Relaxed structures from a DFT study of these cases:
- a single Ru adatom on TiN(111), with a full layer of NH in the places of the next N
- a 2-atom Ru cluster on TiN(111), with a full layer of NH in the places of the next N
- a 3-atom Ru cluster on TiN(111), with a full layer of NH in the places of the next N
- a 4-atom Ru cluster on TiN(111), with a full layer of NH in the places of the next N
- a 5-atom Ru cluster on TiN(111), with a full layer of NH in the places of the next N
- a 6-atom Ru cluster on TiN(111), with a full layer of NH in the places of the next N

They can include metastable forms and reference structures, such as a clean host or a free molecule. Learned potentials proposed many of the starting structures, and made any amorphous part.

A slab (H12N48O12Ru5Ti48, net moment 7.2 μB), relaxed in r2SCAN+rVV10 with the first 48 atoms held:
125
Lattice="10.3475 0 0 -5.1737 8.9612 0 0 0 28.9" pbc="T T F"
O 1.725 0 2
O 6.898 0 2
O -0.862 1.494 2
O 4.311 1.494 2
O 1.725 2.987 2
O 6.898 2.987 2
O -0.862 4.481 2
O 4.311 4.481 2
O -3.449 5.974 2
O 1.725 5.974 2
O -0.862 7.468 2
O 4.311 7.468 2
Ti 3.449 0 2.95
Ti 8.623 0 2.95
Ti 0.862 1.494 2.95
Ti 6.036 1.494 2.95
Ti -1.725 2.987 2.95
Ti 3.449 2.987 2.95
Ti 0.862 4.481 2.95
Ti 6.036 4.481 2.95
Ti -1.725 5.974 2.95
Ti 3.449 5.974 2.95
Ti -4.312 7.468 2.95
Ti 0.862 7.468 2.95
N 0 0 4.17
N 5.174 0 4.17
N 2.587 1.494 4.17
N 7.761 1.494 4.17
N 0 2.987 4.17
N 5.174 2.987 4.17
N -2.587 4.481 4.17
N 2.587 4.481 4.17
N 0 5.974 4.17
N 5.174 5.974 4.17
N -2.587 7.468 4.17
N 2.587 7.468 4.17
Ti 1.725 0 5.389
Ti 6.898 0 5.389
Ti -0.862 1.494 5.389
Ti 4.311 1.494 5.389
Ti 1.725 2.987 5.389
Ti 6.898 2.987 5.389
Ti -0.862 4.481 5.389
Ti 4.311 4.481 5.389
Ti -3.449 5.974 5.389
Ti 1.725 5.974 5.389
Ti -0.862 7.468 5.389
Ti 4.311 7.468 5.389
N 8.62 0.005 6.606
N 0.864 1.5 6.606
N 6.034 1.493 6.612
N -1.725 2.99 6.62
N 3.459 2.993 6.616
N 0.866 4.483 6.613
N 6.042 4.483 6.62
N -1.728 5.971 6.62
N 3.452 5.974 6.608
N -4.313 7.472 6.609
N 0.855 7.463 6.617
N -1.723 8.96 6.609
Ti -0.007 0.017 7.823
Ti 5.167 -0.001 7.832
Ti 2.592 1.491 7.8
Ti 7.741 1.486 7.839
Ti 0.022 3.004 7.839
Ti 2.597 4.489 7.831
Ti 5.171 5.987 7.834
Ti -2.592 7.48 7.835
Ti 2.589 7.466 7.802
Ti 5.201 2.987 7.86
Ti -2.581 4.479 7.875
Ti -0.01 5.956 7.858
N 1.726 0.014 9.039
N -0.864 1.502 9.033
N 4.302 7.476 9.04
N 4.33 1.495 9.054
N 1.743 3.007 9.053
N 6.901 2.978 9.073
N -0.852 4.476 9.074
N 4.328 4.49 9.054
N -3.45 5.979 9.065
N 1.718 5.96 9.055
N -0.876 7.46 9.053
N 1.702 8.957 9.052
Ti 0.89 1.468 10.227
Ti -1.684 2.923 10.208
Ti 3.434 2.997 10.242
Ti 0.867 7.49 10.243
Ti 3.462 8.927 10.229
Ti 3.46 0.021 10.28
Ti 6.014 4.509 10.289
Ti -1.733 6.013 10.288
Ti 3.433 5.979 10.281
Ti -4.311 7.475 10.281
Ti 6.055 1.52 10.379
Ti 0.833 4.482 10.382
N -0.005 0.012 11.337
N 2.587 1.504 11.344
N 2.582 7.475 11.345
N 7.787 1.442 11.445
N 0.035 2.938 11.445
N 2.595 4.483 11.366
N 5.129 6.012 11.352
N -2.593 7.529 11.352
N -0.002 8.956 11.367
N 5.136 2.992 11.477
N 0.016 6.011 11.477
N -2.835 4.918 11.786
H 8.192 0.97 12.261
H 0.239 2.35 12.261
H 4.518 3.027 12.286
H 0.286 6.568 12.288
H 5.16 0.012 12.383
H 2.561 1.479 12.36
Ru 7.033 3.098 12.416
Ru -1.02 4.417 12.419
H 2.581 4.492 12.383
H 5.085 5.98 12.37
H 2.608 7.477 12.361
H -2.549 7.55 12.371
H 5.202 8.907 12.352
H -3.221 5.589 12.45
Ru -1.621 2.81 14.41
Ru 6.634 4.073 14.656
Ru -1.67 5.253 14.658

A slab (H12N48O12Ru5Ti48, net moment 6.1 μB), relaxed in r2SCAN+rVV10 with the first 48 atoms held:
125
Lattice="10.3475 0 0 -5.1737 8.9612 0 0 0 28.9" pbc="T T F"
O 1.725 0 2
O 6.898 0 2
O -0.862 1.494 2
O 4.311 1.494 2
O 1.725 2.987 2
O 6.898 2.987 2
O -0.862 4.481 2
O 4.311 4.481 2
O -3.449 5.974 2
O 1.725 5.974 2
O -0.862 7.468 2
O 4.311 7.468 2
Ti 3.449 0 2.95
Ti 8.623 0 2.95
Ti 0.862 1.494 2.95
Ti 6.036 1.494 2.95
Ti -1.725 2.987 2.95
Ti 3.449 2.987 2.95
Ti 0.862 4.481 2.95
Ti 6.036 4.481 2.95
Ti -1.725 5.974 2.95
Ti 3.449 5.974 2.95
Ti -4.312 7.468 2.95
Ti 0.862 7.468 2.95
N 0 0 4.17
N 5.174 0 4.17
N 2.587 1.494 4.17
N 7.761 1.494 4.17
N 0 2.987 4.17
N 5.174 2.987 4.17
N -2.587 4.481 4.17
N 2.587 4.481 4.17
N 0 5.974 4.17
N 5.174 5.974 4.17
N -2.587 7.468 4.17
N 2.587 7.468 4.17
Ti 1.725 0 5.389
Ti 6.898 0 5.389
Ti -0.862 1.494 5.389
Ti 4.311 1.494 5.389
Ti 1.725 2.987 5.389
Ti 6.898 2.987 5.389
Ti -0.862 4.481 5.389
Ti 4.311 4.481 5.389
Ti -3.449 5.974 5.389
Ti 1.725 5.974 5.389
Ti -0.862 7.468 5.389
Ti 4.311 7.468 5.389
N 3.454 0.006 6.621
N 8.621 0.003 6.609
N 0.87 1.494 6.613
N 6.035 1.494 6.618
N 3.453 2.984 6.619
N 8.62 2.985 6.607
N 0.865 4.478 6.606
N 6.032 4.481 6.61
N -1.726 5.981 6.605
N 3.448 5.973 6.606
N -4.308 7.475 6.608
N 0.86 7.469 6.613
Ti 10.344 0.003 7.83
Ti 7.77 1.493 7.834
Ti -0.006 2.986 7.817
Ti -2.578 4.484 7.813
Ti 2.582 4.493 7.83
Ti -0.011 5.96 7.82
Ti 5.168 5.993 7.815
Ti -2.588 7.465 7.833
Ti 2.596 7.471 7.823
Ti 5.182 0.009 7.861
Ti 2.589 1.497 7.854
Ti 5.177 2.982 7.857
N 6.898 2.968 9.048
N -0.865 4.484 9.038
N 4.294 4.476 9.04
N 1.721 5.98 9.037
N 6.894 5.97 9.038
N -0.88 7.475 9.047
N 4.314 7.47 9.044
N 6.902 0.026 9.063
N -0.848 1.494 9.052
N 4.332 1.497 9.1
N 1.737 2.993 9.05
N -3.436 8.959 9.056
Ti -1.728 3.033 10.223
Ti 6.06 4.523 10.216
Ti 0.889 7.427 10.212
Ti 0.843 1.503 10.263
Ti 0.861 4.468 10.265
Ti -1.714 5.988 10.297
Ti 3.466 5.97 10.28
Ti -4.317 7.494 10.283
Ti 3.44 8.933 10.266
Ti 3.45 0.008 10.365
Ti 6.064 1.506 10.4
Ti 3.449 2.998 10.369
N -2.589 4.494 11.33
N 0.006 5.968 11.341
N 5.18 5.986 11.336
N 2.579 7.447 11.341
N 10.34 0.004 11.355
N -0.015 2.988 11.354
N 5.19 3.114 11.409
N 2.574 4.497 11.363
N -2.595 7.459 11.37
N 0.008 8.848 11.416
N 2.507 1.494 11.471
N 7.824 1.472 11.526
H 8.644 1.759 12.081
H 0.233 8.254 12.221
H 1.909 1.489 12.296
H 5.521 3.64 12.251
H 7.682 4.411 12.348
Ru 4.439 1.537 12.39
H 0 3.093 12.366
H 2.576 4.505 12.382
H 0.023 5.916 12.356
H 5.211 5.94 12.353
H -2.616 7.432 12.386
H 2.582 7.431 12.358
H 5.13 8.916 12.369
Ru 6.77 1.397 13.357
Ru 4.01 2.711 14.611
Ru 6.248 3.212 14.633
Ru 5.002 0.623 14.758

A slab (H12N48O12Ru5Ti48, net moment 7.1 μB), relaxed in r2SCAN+rVV10 with the first 48 atoms held:
125
Lattice="10.3475 0 0 -5.1737 8.9612 0 0 0 28.9" pbc="T T F"
O 1.725 0 2
O 6.898 0 2
O -0.862 1.494 2
O 4.311 1.494 2
O 1.725 2.987 2
O 6.898 2.987 2
O -0.862 4.481 2
O 4.311 4.481 2
O -3.449 5.974 2
O 1.725 5.974 2
O -0.862 7.468 2
O 4.311 7.468 2
Ti 3.449 0 2.95
Ti 8.623 0 2.95
Ti 0.862 1.494 2.95
Ti 6.036 1.494 2.95
Ti -1.725 2.987 2.95
Ti 3.449 2.987 2.95
Ti 0.862 4.481 2.95
Ti 6.036 4.481 2.95
Ti -1.725 5.974 2.95
Ti 3.449 5.974 2.95
Ti -4.312 7.468 2.95
Ti 0.862 7.468 2.95
N 0 0 4.17
N 5.174 0 4.17
N 2.587 1.494 4.17
N 7.761 1.494 4.17
N 0 2.987 4.17
N 5.174 2.987 4.17
N -2.587 4.481 4.17
N 2.587 4.481 4.17
N 0 5.974 4.17
N 5.174 5.974 4.17
N -2.587 7.468 4.17
N 2.587 7.468 4.17
Ti 1.725 0 5.389
Ti 6.898 0 5.389
Ti -0.862 1.494 5.389
Ti 4.311 1.494 5.389
Ti 1.725 2.987 5.389
Ti 6.898 2.987 5.389
Ti -0.862 4.481 5.389
Ti 4.311 4.481 5.389
Ti -3.449 5.974 5.389
Ti 1.725 5.974 5.389
Ti -0.862 7.468 5.389
Ti 4.311 7.468 5.389
N 3.449 0 6.611
N 8.616 0.007 6.617
N 0.866 1.498 6.608
N 6.033 1.499 6.621
N -1.722 2.987 6.611
N 3.455 2.987 6.621
N 0.872 4.478 6.617
N 6.035 4.479 6.619
N -1.724 5.971 6.604
N 3.447 5.976 6.611
N 0.864 7.473 6.608
N 6.032 7.467 6.604
Ti 0.008 0.005 7.799
Ti 2.583 1.488 7.837
Ti 0.006 2.982 7.828
Ti -2.561 4.471 7.836
Ti 0 5.984 7.799
Ti 5.152 5.991 7.836
Ti -2.595 7.454 7.824
Ti 2.579 7.471 7.828
Ti -0.003 8.955 7.836
Ti 7.749 1.52 7.862
Ti 5.177 2.993 7.876
Ti 2.615 4.484 7.862
N 6.897 5.971 9.027
N -0.86 7.457 9.038
N -3.459 8.957 9.038
N 6.883 0.013 9.055
N -0.869 1.511 9.053
N 4.312 1.495 9.069
N 1.743 2.981 9.056
N 6.911 2.995 9.071
N -0.845 4.464 9.052
N 4.312 4.495 9.072
N 1.743 5.977 9.053
N 4.288 7.474 9.052
Ti 0.846 4.477 10.236
Ti 6.078 4.553 10.19
Ti -1.696 6.007 10.227
Ti -4.297 7.51 10.227
Ti 3.454 8.945 10.236
Ti 0.842 1.495 10.282
Ti 6.025 1.466 10.309
Ti 3.431 2.963 10.309
Ti 0.874 7.451 10.281
Ti -1.727 8.957 10.275
Ti 8.592 2.997 10.387
Ti 3.473 5.953 10.387
N 0 5.968 11.344
N -2.592 7.458 11.338
N 5.169 8.958 11.344
N 2.538 1.456 11.352
N 0.007 2.988 11.366
N -2.553 4.533 11.447
N 5.202 6.03 11.447
N 2.584 7.474 11.366
N -0.008 8.9 11.352
N 7.781 1.456 11.478
N 2.544 4.479 11.478
N 4.917 2.542 11.813
H 8.063 0.897 12.282
H 1.919 4.444 12.282
H -2.369 5.134 12.259
H 5.632 6.489 12.259
H 2.488 1.464 12.37
H -0.006 2.972 12.382
Ru 6.746 3.047 12.399
Ru 4.439 4.378 12.399
H -0.029 5.974 12.36
H -2.56 7.514 12.354
H 2.576 7.455 12.382
H -5.159 8.936 12.36
H 0.024 8.861 12.37
H 4.533 1.877 12.484
Ru 6.157 4.691 14.386
Ru 6.123 2.256 14.666
Ru 4.064 3.442 14.665

A slab (H12N48O12Ru5Ti48, net moment 2.2 μB), relaxed in r2SCAN+rVV10 with the first 48 atoms held:
125
Lattice="10.3475 0 0 -5.1737 8.9612 0 0 0 28.9" pbc="T T F"
O 1.725 0 2
O 6.898 0 2
O -0.862 1.494 2
O 4.311 1.494 2
O 1.725 2.987 2
O 6.898 2.987 2
O -0.862 4.481 2
O 4.311 4.481 2
O -3.449 5.974 2
O 1.725 5.974 2
O -0.862 7.468 2
O 4.311 7.468 2
Ti 3.449 0 2.95
Ti 8.623 0 2.95
Ti 0.862 1.494 2.95
Ti 6.036 1.494 2.95
Ti -1.725 2.987 2.95
Ti 3.449 2.987 2.95
Ti 0.862 4.481 2.95
Ti 6.036 4.481 2.95
Ti -1.725 5.974 2.95
Ti 3.449 5.974 2.95
Ti -4.312 7.468 2.95
Ti 0.862 7.468 2.95
N 0 0 4.17
N 5.174 0 4.17
N 2.587 1.494 4.17
N 7.761 1.494 4.17
N 0 2.987 4.17
N 5.174 2.987 4.17
N -2.587 4.481 4.17
N 2.587 4.481 4.17
N 0 5.974 4.17
N 5.174 5.974 4.17
N -2.587 7.468 4.17
N 2.587 7.468 4.17
Ti 1.725 0 5.389
Ti 6.898 0 5.389
Ti -0.862 1.494 5.389
Ti 4.311 1.494 5.389
Ti 1.725 2.987 5.389
Ti 6.898 2.987 5.389
Ti -0.862 4.481 5.389
Ti 4.311 4.481 5.389
Ti -3.449 5.974 5.389
Ti 1.725 5.974 5.389
Ti -0.862 7.468 5.389
Ti 4.311 7.468 5.389
N 3.455 0.008 6.608
N 0.864 1.493 6.61
N 6.04 1.499 6.613
N -1.717 2.987 6.614
N 3.446 2.992 6.619
N 0.868 4.484 6.62
N 6.038 4.479 6.605
N -1.714 5.975 6.61
N 3.438 5.973 6.619
N 0.863 7.471 6.618
N 6.033 7.464 6.605
N 3.448 8.955 6.612
Ti 5.182 0.012 7.84
Ti 2.579 1.492 7.843
Ti 7.775 1.481 7.831
Ti 5.185 3.003 7.843
Ti -2.591 4.487 7.819
Ti 5.171 5.96 7.818
Ti -2.581 7.473 7.797
Ti -5.17 8.953 7.812
Ti 0.029 2.99 7.859
Ti 2.58 4.483 7.882
Ti 0.02 5.973 7.864
Ti 2.579 7.479 7.861
N 4.302 1.505 9.038
N 6.9 2.999 9.037
N -0.858 4.484 9.039
N 6.892 5.952 9.028
N -0.854 7.473 9.042
N -3.462 8.956 9.036
N 6.924 0.011 9.091
N -0.845 1.473 9.051
N 1.73 2.998 9.09
N 4.319 4.483 9.052
N 1.727 5.982 9.086
N 4.287 7.463 9.057
Ti 6.025 1.478 10.235
Ti 3.455 2.919 10.225
Ti -1.726 2.998 10.181
Ti 3.458 5.997 10.241
Ti 6.05 7.413 10.166
Ti -1.721 8.917 10.226
Ti 8.673 0.016 10.33
Ti 0.864 1.492 10.25
Ti 0.832 4.51 10.323
Ti -1.733 5.976 10.259
Ti 0.862 7.469 10.306
Ti 6.03 4.457 10.352
N -2.613 7.461 11.338
N 5.145 0.004 11.366
N 7.685 1.592 11.448
N -0.066 3.008 11.437
N -2.58 4.475 11.361
N -0.092 6.019 11.363
N 2.605 1.458 11.457
N 5.198 2.943 11.473
N 5.191 5.981 11.459
N 2.601 7.483 11.508
N -5.091 8.926 11.463
H -4.213 8.516 11.856
H 7.684 2.376 12.109
N 2.084 4.75 12.064
H 3.231 1.109 12.188
H -0.669 3.411 12.16
Ru 4.027 4.436 12.243
H 3.036 6.896 12.237
H 5.4 2.412 12.324
H 5.429 6.493 12.315
H -2.581 4.582 12.373
H 1.78 5.663 12.418
H -0.131 6.013 12.381
H -2.536 7.433 12.354
H -0.045 8.892 12.383
Ru 7.911 0.13 12.834
Ru 1.134 2.053 12.794
Ru 10.022 0.388 13.48
Ru 2.186 3.75 13.772

A slab (H12N48O12Ru5Ti48, net moment 7.3 μB), relaxed in r2SCAN+rVV10 with the first 48 atoms held:
125
Lattice="10.3475 0 0 -5.1737 8.9612 0 0 0 28.9" pbc="T T F"
O 1.725 0 2
O 6.898 0 2
O -0.862 1.494 2
O 4.311 1.494 2
O 1.725 2.987 2
O 6.898 2.987 2
O -0.862 4.481 2
O 4.311 4.481 2
O -3.449 5.974 2
O 1.725 5.974 2
O -0.862 7.468 2
O 4.311 7.468 2
Ti 3.449 0 2.95
Ti 8.623 0 2.95
Ti 0.862 1.494 2.95
Ti 6.036 1.494 2.95
Ti -1.725 2.987 2.95
Ti 3.449 2.987 2.95
Ti 0.862 4.481 2.95
Ti 6.036 4.481 2.95
Ti -1.725 5.974 2.95
Ti 3.449 5.974 2.95
Ti -4.312 7.468 2.95
Ti 0.862 7.468 2.95
N 0 0 4.17
N 5.174 0 4.17
N 2.587 1.494 4.17
N 7.761 1.494 4.17
N 0 2.987 4.17
N 5.174 2.987 4.17
N -2.587 4.481 4.17
N 2.587 4.481 4.17
N 0 5.974 4.17
N 5.174 5.974 4.17
N -2.587 7.468 4.17
N 2.587 7.468 4.17
Ti 1.725 0 5.389
Ti 6.898 0 5.389
Ti -0.862 1.494 5.389
Ti 4.311 1.494 5.389
Ti 1.725 2.987 5.389
Ti 6.898 2.987 5.389
Ti -0.862 4.481 5.389
Ti 4.311 4.481 5.389
Ti -3.449 5.974 5.389
Ti 1.725 5.974 5.389
Ti -0.862 7.468 5.389
Ti 4.311 7.468 5.389
N 8.614 0.006 6.612
N 0.865 1.497 6.604
N 6.032 1.497 6.617
N -1.722 2.986 6.609
N 3.454 2.985 6.617
N 0.872 4.476 6.612
N 6.035 4.479 6.615
N -1.725 5.97 6.599
N 3.446 5.976 6.609
N 0.863 7.472 6.604
N 6.032 7.465 6.599
N -1.727 8.958 6.606
Ti 0.004 0.003 7.79
Ti 2.582 1.483 7.826
Ti 0.005 2.98 7.819
Ti -2.566 4.469 7.828
Ti 0.001 5.979 7.79
Ti 5.153 5.986 7.828
Ti -2.596 7.453 7.815
Ti 2.578 7.468 7.819
Ti -0.007 8.952 7.826
Ti 7.75 1.515 7.851
Ti 5.176 2.991 7.865
Ti 2.611 4.482 7.851
N -0.871 1.508 9.049
N -0.845 4.462 9.048
N 1.741 5.974 9.049
N 6.895 5.968 9.025
N -0.861 7.455 9.034
N 4.287 7.474 9.048
N -3.46 8.956 9.034
N 6.884 0.011 9.051
N 4.31 1.492 9.065
N 1.741 2.98 9.051
N 6.908 2.992 9.066
N 4.311 4.492 9.066
Ti 0.842 4.474 10.231
Ti 6.075 4.549 10.186
Ti -1.698 6.005 10.218
Ti -4.298 7.506 10.218
Ti 3.454 8.94 10.231
Ti 0.84 1.492 10.273
Ti 6.024 1.46 10.294
Ti 3.426 2.96 10.294
Ti 0.872 7.448 10.273
Ti -1.727 8.956 10.272
Ti 8.591 2.992 10.374
Ti 3.469 5.949 10.374
N 2.538 1.456 11.347
N -0.002 5.966 11.338
N -2.593 7.457 11.332
N -0.009 8.9 11.347
N 5.168 8.955 11.338
N 0.005 2.987 11.359
N -2.556 4.527 11.439
N 5.199 6.024 11.439
N 2.584 7.472 11.359
N 7.778 1.457 11.47
N 2.546 4.477 11.47
N 4.919 2.546 11.8
H -2.366 5.13 12.248
H 5.625 6.49 12.248
H 8.064 0.897 12.272
H 1.918 4.445 12.271
H -2.555 7.523 12.347
H 2.489 1.477 12.364
H -0.006 2.973 12.375
Ru 6.741 3.043 12.401
Ru 4.439 4.372 12.401
H -0.031 5.983 12.354
H 2.578 7.455 12.375
H -5.151 8.939 12.354
H 0.034 8.868 12.364
H 4.533 1.877 12.466
Ru 6.144 4.667 14.393
Ru 6.107 2.23 14.657
Ru 4.051 3.417 14.657

A slab (H12N48O12Ru5Ti48, net moment 7.3 μB), relaxed in r2SCAN+rVV10 with the first 48 atoms held:
125
Lattice="10.3475 0 0 -5.1737 8.9612 0 0 0 28.9" pbc="T T F"
O 1.725 0 2
O 6.898 0 2
O -0.862 1.494 2
O 4.311 1.494 2
O 1.725 2.987 2
O 6.898 2.987 2
O -0.862 4.481 2
O 4.311 4.481 2
O -3.449 5.974 2
O 1.725 5.974 2
O -0.862 7.468 2
O 4.311 7.468 2
Ti 3.449 0 2.95
Ti 8.623 0 2.95
Ti 0.862 1.494 2.95
Ti 6.036 1.494 2.95
Ti -1.725 2.987 2.95
Ti 3.449 2.987 2.95
Ti 0.862 4.481 2.95
Ti 6.036 4.481 2.95
Ti -1.725 5.974 2.95
Ti 3.449 5.974 2.95
Ti -4.312 7.468 2.95
Ti 0.862 7.468 2.95
N 0 0 4.17
N 5.174 0 4.17
N 2.587 1.494 4.17
N 7.761 1.494 4.17
N 0 2.987 4.17
N 5.174 2.987 4.17
N -2.587 4.481 4.17
N 2.587 4.481 4.17
N 0 5.974 4.17
N 5.174 5.974 4.17
N -2.587 7.468 4.17
N 2.587 7.468 4.17
Ti 1.725 0 5.389
Ti 6.898 0 5.389
Ti -0.862 1.494 5.389
Ti 4.311 1.494 5.389
Ti 1.725 2.987 5.389
Ti 6.898 2.987 5.389
Ti -0.862 4.481 5.389
Ti 4.311 4.481 5.389
Ti -3.449 5.974 5.389
Ti 1.725 5.974 5.389
Ti -0.862 7.468 5.389
Ti 4.311 7.468 5.389
N 8.619 0.003 6.601
N 0.862 1.498 6.6
N 6.034 1.492 6.609
N -1.725 2.989 6.615
N 3.458 2.992 6.612
N 0.866 4.482 6.609
N 6.041 4.482 6.617
N -1.728 5.971 6.617
N 3.453 5.972 6.604
N -4.314 7.471 6.605
N 0.854 7.462 6.611
N -1.724 8.957 6.604
Ti -0.008 0.014 7.816
Ti 2.589 1.49 7.792
Ti 7.741 1.484 7.83
Ti 0.019 3 7.83
Ti 2.594 4.487 7.822
Ti -0.009 5.954 7.85
Ti 5.17 5.986 7.827
Ti -2.595 7.477 7.827
Ti 2.589 7.464 7.792
Ti -0.008 8.958 7.822
Ti 5.197 2.985 7.851
Ti -2.583 4.476 7.865
N 1.726 0.012 9.035
N -0.866 1.501 9.028
N 4.329 1.494 9.049
N 1.742 3.005 9.048
N 4.327 4.487 9.05
N 1.717 5.96 9.05
N -0.875 7.458 9.049
N 4.301 7.474 9.036
N 1.7 8.955 9.049
N 6.899 2.976 9.067
N -0.852 4.475 9.068
N -3.45 5.977 9.061
Ti 0.889 1.464 10.22
Ti -1.685 2.92 10.197
Ti 3.431 2.994 10.235
Ti 0.867 7.489 10.235
Ti 3.463 8.924 10.221
Ti 3.458 0.019 10.273
Ti 6.011 4.507 10.282
Ti -1.734 6.01 10.281
Ti 3.43 5.977 10.274
Ti -4.312 7.472 10.276
Ti 6.055 1.518 10.372
Ti 0.832 4.478 10.373
N -0.006 0.011 11.332
N 2.585 1.502 11.339
N 5.128 6.01 11.347
N -2.594 7.526 11.347
N 2.581 7.474 11.34
N 7.786 1.442 11.439
N 0.033 2.94 11.439
N 2.593 4.481 11.361
N -0.003 8.956 11.361
N 5.136 2.99 11.469
N 0.015 6.009 11.469
N -2.836 4.914 11.785
H 8.198 0.97 12.251
H 0.234 2.345 12.251
H 4.515 3.027 12.276
H 0.29 6.568 12.276
H -5.142 8.907 12.347
H 5.163 0.014 12.377
H 2.561 1.48 12.355
Ru 7.031 3.097 12.41
Ru -1.022 4.419 12.411
H 2.58 4.496 12.377
H -3.224 5.588 12.444
H 5.081 5.981 12.365
H 2.61 7.483 12.355
H -2.545 7.553 12.365
Ru -1.621 2.809 14.407
Ru 6.631 4.073 14.652
Ru -1.67 5.255 14.653

A slab (H12N48O12Ru5Ti48, net moment 3 μB), relaxed in r2SCAN+rVV10 with the first 48 atoms held:
125
Lattice="10.3475 0 0 -5.1737 8.9612 0 0 0 28.9" pbc="T T F"
O 1.725 0 2
O 6.898 0 2
O -0.862 1.494 2
O 4.311 1.494 2
O 1.725 2.987 2
O 6.898 2.987 2
O -0.862 4.481 2
O 4.311 4.481 2
O -3.449 5.974 2
O 1.725 5.974 2
O -0.862 7.468 2
O 4.311 7.468 2
Ti 3.449 0 2.95
Ti 8.623 0 2.95
Ti 0.862 1.494 2.95
Ti 6.036 1.494 2.95
Ti -1.725 2.987 2.95
Ti 3.449 2.987 2.95
Ti 0.862 4.481 2.95
Ti 6.036 4.481 2.95
Ti -1.725 5.974 2.95
Ti 3.449 5.974 2.95
Ti -4.312 7.468 2.95
Ti 0.862 7.468 2.95
N 0 0 4.17
N 5.174 0 4.17
N 2.587 1.494 4.17
N 7.761 1.494 4.17
N 0 2.987 4.17
N 5.174 2.987 4.17
N -2.587 4.481 4.17
N 2.587 4.481 4.17
N 0 5.974 4.17
N 5.174 5.974 4.17
N -2.587 7.468 4.17
N 2.587 7.468 4.17
Ti 1.725 0 5.389
Ti 6.898 0 5.389
Ti -0.862 1.494 5.389
Ti 4.311 1.494 5.389
Ti 1.725 2.987 5.389
Ti 6.898 2.987 5.389
Ti -0.862 4.481 5.389
Ti 4.311 4.481 5.389
Ti -3.449 5.974 5.389
Ti 1.725 5.974 5.389
Ti -0.862 7.468 5.389
Ti 4.311 7.468 5.389
N 3.454 0.004 6.602
N 8.621 0.004 6.623
N 0.86 1.494 6.608
N 6.04 1.494 6.623
N 3.455 2.985 6.605
N 8.621 2.985 6.625
N 0.856 4.477 6.603
N 6.037 4.479 6.608
N -1.725 5.967 6.603
N 3.45 5.98 6.603
N 0.863 7.469 6.607
N 6.031 7.472 6.605
Ti 0.019 0.005 7.829
Ti 2.592 1.494 7.808
Ti 0.017 2.981 7.834
Ti 5.168 3.006 7.829
Ti 2.584 4.482 7.772
Ti 7.747 4.492 7.834
Ti -0.006 5.965 7.806
Ti 5.172 5.979 7.808
Ti -2.584 7.467 7.772
Ti 2.574 7.456 7.829
Ti -0.004 8.945 7.829
Ti 7.761 1.494 7.867
N 1.733 0.016 9.045
N 4.334 1.494 9.035
N 1.735 2.97 9.044
N -0.874 4.461 9.042
N 4.321 4.496 9.045
N 1.709 5.966 9.033
N 6.878 5.975 9.044
N -0.862 7.45 9.033
N 4.301 7.487 9.035
N -0.85 1.498 9.077
N 6.896 3.001 9.077
N 1.716 8.946 9.076
Ti 3.42 2.98 10.217
Ti 0.882 4.514 10.215
Ti 3.467 5.936 10.22
Ti -1.706 6.008 10.214
Ti 6.045 7.439 10.217
Ti -1.767 8.957 10.22
Ti 5.981 1.483 10.29
Ti -1.701 3.028 10.31
Ti 0.868 7.477 10.343
Ti 3.467 8.908 10.29
Ti 0.824 1.497 10.39
Ti 6.058 4.449 10.39
N 2.6 1.491 11.348
N 2.591 4.484 11.325
N -0.003 5.969 11.342
N 5.165 5.985 11.348
N -2.586 7.472 11.326
N 7.753 1.482 11.418
N 2.603 7.396 11.448
N -0.069 8.94 11.448
N 5.098 2.991 11.479
N 0.09 3.064 11.488
N -2.565 4.597 11.488
N -5.133 8.897 11.479
H 2.915 6.838 12.242
H -0.708 8.931 12.243
H 4.474 2.928 12.283
H 0.405 3.644 12.268
H 2.596 4.467 12.342
H -2.22 5.161 12.266
H -2.605 7.469 12.342
H 5.471 8.326 12.284
Ru 6.928 0.049 12.436
H 2.572 1.488 12.364
Ru 9.411 1.545 12.365
Ru 6.979 2.949 12.366
H 0.043 6.048 12.355
H 5.176 5.96 12.364
H 1.312 8.231 13.956
Ru 8.572 2.899 14.394
Ru 7.479 0.992 14.548
